Relaxed structures: P21/c Ag2SiS3(10-1) on P63mc ZnO(0001)A

1 cell of Ag2SiS3(10-1) on 8 of ZnO(0001)A, with [010] along [11-20]; the film is strained by −2.2% and −3.0% in the plane and +3.3% along its normal. The learned potential PET-MAD placed the film on the substrate, for up to three pairs of terminations. DFT then relaxed up to 6 Å on each side of the interface, with the rest of the substrate held and the rest of the film rigid, and the same atoms of each slab alone.

The interface (24 Ag, 72 O, 36 S, 12 Si and 72 Zn atoms), relaxed in r2SCAN+rVV10:
216
Lattice="6.4641 0 0 0 11.1961 0 0 0 60.48" pbc="T T F"
O 1.612 0.902 7.628
O 6.432 3.749 7.633
O 3.259 3.75 7.631
O 4.845 6.5 7.628
O 0.027 9.348 7.631
O 3.2 9.347 7.633
Zn 4.846 4.667 8.137
Zn 1.614 10.265 8.137
Zn 0.236 2.005 8.21
Zn 2.99 2.005 8.206
Zn 1.613 4.393 8.2
Zn 3.468 7.602 8.21
Zn 6.222 7.603 8.206
Zn 4.845 9.991 8.2
O 3.242 1.861 10.145
O 6.452 1.861 10.149
O 1.615 4.678 10.142
O 0.01 7.459 10.145
O 3.22 7.459 10.149
O 4.848 10.276 10.142
O 4.847 4.666 10.186
O 1.615 10.264 10.186
Zn 1.615 0.912 10.785
Zn 4.846 0.931 10.788
Zn 3.249 3.742 10.783
Zn 6.445 3.743 10.784
Zn 1.614 6.529 10.788
Zn 4.847 6.51 10.785
Zn 0.017 9.341 10.783
Zn 3.213 9.341 10.784
O 1.616 0.933 12.755
O 4.848 0.933 12.755
O 0 3.732 12.755
O 3.232 3.732 12.755
O 1.616 6.531 12.755
O 4.848 6.531 12.755
O 0 9.33 12.755
O 3.232 9.33 12.755
Zn 0 1.866 13.38
Zn 3.232 1.866 13.38
Zn 1.616 4.665 13.38
Zn 4.848 4.665 13.38
Zn 0 7.464 13.38
Zn 3.232 7.464 13.38
Zn 1.616 10.263 13.38
Zn 4.848 10.263 13.38
O 0 1.866 15.356
O 3.232 1.866 15.356
O 1.616 4.665 15.356
O 4.848 4.665 15.356
O 0 7.464 15.356
O 3.232 7.464 15.356
O 1.616 10.263 15.356
O 4.848 10.263 15.356
Zn 1.616 0.933 15.981
Zn 4.848 0.933 15.981
Zn 0 3.732 15.981
Zn 3.232 3.732 15.981
Zn 1.616 6.531 15.981
Zn 4.848 6.531 15.981
Zn 0 9.33 15.981
Zn 3.232 9.33 15.981
O 1.616 0.933 17.957
O 4.848 0.933 17.957
O 0 3.732 17.957
O 3.232 3.732 17.957
O 1.616 6.531 17.957
O 4.848 6.531 17.957
O 0 9.33 17.957
O 3.232 9.33 17.957
Zn 0 1.866 18.582
Zn 3.232 1.866 18.582
Zn 1.616 4.665 18.582
Zn 4.848 4.665 18.582
Zn 0 7.464 18.582
Zn 3.232 7.464 18.582
Zn 1.616 10.263 18.582
Zn 4.848 10.263 18.582
O 0 1.866 20.557
O 3.232 1.866 20.557
O 1.616 4.665 20.557
O 4.848 4.665 20.557
O 0 7.464 20.557
O 3.232 7.464 20.557
O 1.616 10.263 20.557
O 4.848 10.263 20.557
Zn 1.616 0.933 21.183
Zn 4.848 0.933 21.183
Zn 0 3.732 21.183
Zn 3.232 3.732 21.183
Zn 1.616 6.531 21.183
Zn 4.848 6.531 21.183
Zn 0 9.33 21.183
Zn 3.232 9.33 21.183
O 1.616 0.933 23.158
O 4.848 0.933 23.158
O 0 3.732 23.158
O 3.232 3.732 23.158
O 1.616 6.531 23.158
O 4.848 6.531 23.158
O 0 9.33 23.158
O 3.232 9.33 23.158
Zn 0 1.866 23.784
Zn 3.232 1.866 23.784
Zn 1.616 4.665 23.784
Zn 4.848 4.665 23.784
Zn 0 7.464 23.784
Zn 3.232 7.464 23.784
Zn 1.616 10.263 23.784
Zn 4.848 10.263 23.784
O 1.583 4.655 25.708
O 4.815 4.686 25.71
O 0.026 7.477 25.731
O 6.462 1.84 25.759
O 3.2 1.852 25.755
O 3.271 7.445 25.761
O 4.852 10.236 25.802
O 1.629 10.322 25.852
Zn 6.419 3.742 26.327
Zn 3.216 3.75 26.34
Zn 1.625 6.501 26.34
Zn 4.826 0.964 26.371
Zn 4.912 6.502 26.425
Zn 0.03 9.295 26.371
Zn 3.217 9.282 26.354
Zn 1.603 1.038 26.539
O 3.114 3.78 28.24
O 6.335 3.792 28.226
O 4.771 0.845 28.332
O 1.639 6.502 28.265
O 5.034 6.54 28.356
O 0.057 9.291 28.431
O 3.202 9.238 28.453
O 1.56 1.063 28.629
Zn 4.857 10.193 28.606
Zn 1.64 10.35 28.729
Zn 1.49 4.618 28.887
Zn 3.31 7.285 28.922
Zn 6.207 2.051 29.141
Zn 3.306 2.048 29.188
Zn 4.697 4.593 29.174
Zn 0.13 7.371 29.16
O 4.763 2.798 30.267
O 3.507 5.989 30.389
S 1.261 3.987 31.153
Si 2.301 5.79 31.441
S 0.998 7.521 31.354
Ag 5.261 4.143 32.058
S 3.525 5.685 33.232
Ag 5.915 6.834 33.214
S 0.406 4.827 34.594
Si 2.482 4.906 35.03
Ag 2.415 8.549 35.279
S 6.308 8.481 35.28
S 0.385 0.645 35.398
Ag 5.658 2.806 35.488
S 3.195 2.978 35.495
S 3.577 10.588 36.144
Si 5.74 10.297 36.206
S 3.068 6.34 36.427
Ag 5.517 5.723 36.48
Ag 1.625 1.939 37.235
Ag 1.011 7.603 37.468
Ag 3.927 3.582 38.049
Si 3.638 10.344 38.332
S 5.787 10.064 38.416
S 6.283 2.994 38.715
S 5.875 6.444 38.918
S 2.647 8.664 39.06
S 3.047 0.92 39.27
Si 0.407 4.77 39.649
S 2.555 5.049 39.563
Ag 0.691 0.333 39.934
Ag 4.434 7.643 40.645
Ag 4.866 2.005 40.736
Ag 2.147 9.313 41.449
Si 2.428 4.883 41.73
S 0.28 4.603 41.816
S 6.249 8.738 42.107
S 0.187 0.991 42.321
S 3.419 3.202 42.461
S 3.014 6.654 42.672
Si 5.659 10.509 43.05
S 3.51 10.784 42.965
Ag 5.374 6.079 43.325
Ag 1.635 2.19 44.043
Ag 1.192 7.745 44.137
Ag 3.927 3.852 44.848
Si 3.638 10.614 45.131
S 5.787 10.334 45.215
S 6.283 3.264 45.515
S 5.875 6.715 45.717
S 2.647 8.934 45.86
S 3.047 1.19 46.069
Si 0.407 5.04 46.449
S 2.555 5.319 46.362
Ag 0.691 0.603 46.733
Ag 4.324 7.841 47.366
Ag 4.818 2.3 47.526
Ag 2.034 9.6 48.146
Si 2.505 5.1 48.547
S 0.352 4.768 48.626
S 6.185 8.96 48.931
S 0.037 1.166 49.168
S 3.612 3.566 49.339
S 3.016 6.902 49.495
Ag 5.488 6.567 49.633
S 3.368 10.942 49.779
Si 5.489 10.688 49.934
Ag 1.906 2.13 50.485
Ag 1.4 8.386 50.785
Si 3.364 10.872 52.019
S 5.498 10.381 52.077
Ag 0.778 0.68 52.731
S 2.999 1.606 52.776
S 2.305 9.322 52.856

The strained slab of P21/c Ag2SiS3(10-1) alone (24 Ag, 36 S and 12 Si atoms), relaxed in r2SCAN+rVV10:
72
Lattice="6.4641 0 0 0 11.1961 0 0 0 34.56" pbc="T T F"
S 5.558 6.101 6.826
S 6.243 2.595 6.897
Ag 3.994 3.455 6.945
S 2.282 4.991 7.594
Si 0.129 4.53 7.65
Ag 4.6 7.003 8.876
Ag 5.15 2.033 9.187
Si 2.269 4.683 9.738
S 0.143 4.425 9.894
Ag 2.286 8.808 10.025
S 6.27 8.46 10.178
S 0.4 0.612 10.322
S 3.288 3.014 10.509
S 2.957 6.424 10.736
S 3.599 10.618 11.037
Si 5.755 10.272 11.116
Ag 5.293 5.826 11.485
Ag 1.594 1.889 12.134
Ag 1.118 7.512 12.303
Ag 3.939 3.58 12.935
Si 3.65 10.342 13.218
S 5.798 10.062 13.302
S 6.295 2.992 13.602
S 5.886 6.443 13.805
S 2.659 8.663 13.947
S 3.058 0.918 14.156
S 2.567 5.047 14.45
Si 0.418 4.768 14.536
Ag 0.703 0.331 14.82
Ag 4.445 7.641 15.531
Ag 4.877 2.003 15.622
Ag 2.158 9.311 16.335
Si 2.439 4.881 16.617
S 0.291 4.601 16.702
S 6.261 8.736 16.993
S 0.198 0.99 17.207
S 3.43 3.201 17.347
S 3.026 6.653 17.558
Si 5.671 10.507 17.936
S 3.521 10.783 17.851
Ag 5.385 6.077 18.211
Ag 1.646 2.188 18.929
Ag 1.204 7.744 19.023
Ag 3.939 3.85 19.735
Si 3.65 10.613 20.017
S 5.798 10.333 20.102
S 6.295 3.262 20.401
S 5.886 6.713 20.604
S 2.659 8.933 20.746
S 3.058 1.189 20.955
S 2.567 5.318 21.249
Si 0.418 5.038 21.335
Ag 0.703 0.601 21.619
Ag 4.336 7.84 22.252
Ag 4.829 2.299 22.412
Ag 2.046 9.599 23.032
Si 2.516 5.098 23.433
S 0.364 4.766 23.512
S 6.197 8.958 23.818
S 0.048 1.164 24.054
S 3.624 3.565 24.226
S 3.027 6.901 24.381
Ag 5.499 6.566 24.519
S 3.379 10.941 24.666
Si 5.5 10.687 24.82
Ag 1.918 2.129 25.371
Ag 1.412 8.384 25.671
Si 3.376 10.871 26.905
S 5.51 10.38 26.963
Ag 0.789 0.678 27.617
S 3.011 1.604 27.663
S 2.316 9.32 27.743

The interface (24 Ag, 72 O, 36 S, 12 Si and 72 Zn atoms), relaxed in r2SCAN+rVV10:
216
Lattice="6.4641 0 0 0 11.1961 0 0 0 60.48" pbc="T T F"
Zn 4.852 2.805 7.634
Zn 1.62 8.403 7.634
O 4.848 1.049 8.467
O 3.323 3.683 8.47
O 6.37 3.686 8.468
O 1.616 6.647 8.467
O 0.091 9.281 8.47
O 3.138 9.284 8.468
O 1.618 0.936 8.55
O 4.85 6.534 8.55
Zn 1.617 4.669 8.871
Zn 4.849 10.267 8.871
Zn 0.112 1.801 9.243
Zn 3.119 1.805 9.241
Zn 4.846 4.797 9.246
Zn 3.344 7.399 9.243
Zn 6.351 7.403 9.241
Zn 1.614 10.395 9.246
O 1.617 4.664 10.946
O 4.849 10.262 10.946
O 3.227 1.868 11.188
O 6.459 1.868 11.187
O 4.847 4.663 11.189
O 3.227 7.466 11.187
O 6.46 7.466 11.188
O 1.615 10.261 11.189
Zn 4.846 0.889 11.736
Zn 0.038 3.752 11.738
Zn 3.193 3.752 11.738
Zn 1.614 6.487 11.736
Zn 3.27 9.35 11.738
Zn 6.425 9.35 11.738
Zn 1.614 0.933 11.78
Zn 4.846 6.531 11.78
O 1.616 0.933 13.723
O 4.848 0.933 13.723
O 0 3.732 13.723
O 3.232 3.732 13.723
O 1.616 6.531 13.723
O 4.848 6.531 13.723
O 0 9.33 13.723
O 3.232 9.33 13.723
Zn 0 1.866 14.348
Zn 3.232 1.866 14.348
Zn 1.616 4.665 14.348
Zn 4.848 4.665 14.348
Zn 0 7.464 14.348
Zn 3.232 7.464 14.348
Zn 1.616 10.263 14.348
Zn 4.848 10.263 14.348
O 0 1.866 16.323
O 3.232 1.866 16.323
O 1.616 4.665 16.323
O 4.848 4.665 16.323
O 0 7.464 16.323
O 3.232 7.464 16.323
O 1.616 10.263 16.323
O 4.848 10.263 16.323
Zn 1.616 0.933 16.949
Zn 4.848 0.933 16.949
Zn 0 3.732 16.949
Zn 3.232 3.732 16.949
Zn 1.616 6.531 16.949
Zn 4.848 6.531 16.949
Zn 0 9.33 16.949
Zn 3.232 9.33 16.949
O 1.616 0.933 18.924
O 4.848 0.933 18.924
O 0 3.732 18.924
O 3.232 3.732 18.924
O 1.616 6.531 18.924
O 4.848 6.531 18.924
O 0 9.33 18.924
O 3.232 9.33 18.924
Zn 0 1.866 19.55
Zn 3.232 1.866 19.55
Zn 1.616 4.665 19.55
Zn 4.848 4.665 19.55
Zn 0 7.464 19.55
Zn 3.232 7.464 19.55
Zn 1.616 10.263 19.55
Zn 4.848 10.263 19.55
O 0 1.866 21.525
O 3.232 1.866 21.525
O 1.616 4.665 21.525
O 4.848 4.665 21.525
O 0 7.464 21.525
O 3.232 7.464 21.525
O 1.616 10.263 21.525
O 4.848 10.263 21.525
Zn 1.616 0.933 22.151
Zn 4.848 0.933 22.151
Zn 0 3.732 22.151
Zn 3.232 3.732 22.151
Zn 1.616 6.531 22.151
Zn 4.848 6.531 22.151
Zn 0 9.33 22.151
Zn 3.232 9.33 22.151
O 1.616 0.933 24.126
O 4.848 0.933 24.126
O 0 3.732 24.126
O 3.232 3.732 24.126
O 1.616 6.531 24.126
O 4.848 6.531 24.126
O 0 9.33 24.126
O 3.232 9.33 24.126
Zn 0 1.866 24.752
Zn 3.232 1.866 24.752
Zn 1.616 4.665 24.752
Zn 4.848 4.665 24.752
Zn 0 7.464 24.752
Zn 3.232 7.464 24.752
Zn 1.616 10.263 24.752
Zn 4.848 10.263 24.752
O 0.011 1.865 26.712
O 3.248 1.853 26.736
O 1.61 4.659 26.682
O 4.829 4.655 26.724
O 0.005 7.44 26.722
O 3.225 7.496 26.746
O 1.621 10.255 26.716
O 4.834 10.291 26.704
Zn 1.612 0.926 27.312
Zn 4.835 6.521 27.262
Zn 6.436 9.347 27.302
Zn 4.887 0.927 27.421
Zn 0.032 3.734 27.39
Zn 3.176 3.735 27.389
Zn 1.626 6.467 27.385
Zn 3.254 9.387 27.408
O 6.434 9.262 29.229
O 1.626 0.896 29.321
O 3.182 3.73 29.335
O 6.419 3.766 29.299
O 1.639 6.539 29.333
O 4.913 1.042 29.377
O 4.82 6.53 29.354
O 3.182 9.369 29.389
Zn 3.241 1.894 29.64
Zn 4.798 4.607 29.589
Zn 0.032 7.414 29.567
Zn 3.196 7.498 29.613
Zn 1.519 10.217 29.843
Zn 0.059 1.976 29.907
Ag 4.866 10.293 30.681
S 0.91 2.459 32.112
S 0.633 10.075 32.105
S 3.721 0.49 32.669
Si 1.537 0.605 32.847
Ag 5.771 2.93 33.852
Ag 0.138 9.164 34.447
Si 3.667 0.495 34.819
S 1.527 0.388 35.047
Ag 3.612 4.752 35.106
S 1.151 4.305 35.322
S 1.824 7.635 35.381
S 4.324 2.311 35.735
S 4.656 10.069 35.691
S 4.995 6.508 36.145
Si 0.681 6.136 36.224
Ag 0.182 1.855 36.581
Ag 2.919 8.928 37.248
Ag 2.572 3.386 37.411
Ag 5.331 10.703 38.047
Si 5.042 6.269 38.33
S 0.727 5.989 38.414
S 1.223 10.115 38.714
S 0.815 2.37 38.916
S 4.051 4.59 39.059
S 4.451 8.042 39.268
Si 1.811 0.695 39.648
S 3.959 0.974 39.562
Ag 2.095 7.454 39.932
Ag 5.838 3.568 40.643
Ag 6.27 9.126 40.734
Ag 3.551 5.238 41.447
Si 3.832 0.808 41.729
S 1.684 0.528 41.814
S 1.189 4.663 42.105
S 1.591 8.113 42.319
S 4.823 10.324 42.459
S 4.418 2.58 42.67
Si 0.599 6.434 43.048
S 4.914 6.71 42.963
Ag 0.314 2.004 43.323
Ag 3.039 9.311 44.041
Ag 2.596 3.671 44.135
Ag 5.331 10.974 44.847
Si 5.042 6.54 45.129
S 0.727 6.26 45.213
S 1.223 10.386 45.513
S 0.815 2.64 45.716
S 4.051 4.86 45.858
S 4.451 8.312 46.067
Si 1.811 0.965 46.447
S 3.959 1.244 46.361
Ag 2.095 7.724 46.731
Ag 5.729 3.767 47.364
Ag 6.222 9.422 47.524
Ag 3.438 5.526 48.144
Si 3.909 1.025 48.545
S 1.756 0.693 48.624
S 1.125 4.885 48.93
S 1.441 8.287 49.166
S 5.016 10.688 49.338
S 4.42 2.828 49.493
Ag 0.428 2.493 49.631
S 4.772 6.868 49.777
Si 0.429 6.614 49.932
Ag 3.31 9.252 50.483
Ag 2.804 4.311 50.783
Si 4.768 6.798 52.017
S 0.438 6.306 52.075
Ag 2.182 7.801 52.729
S 4.403 8.727 52.775
S 3.709 5.247 52.855
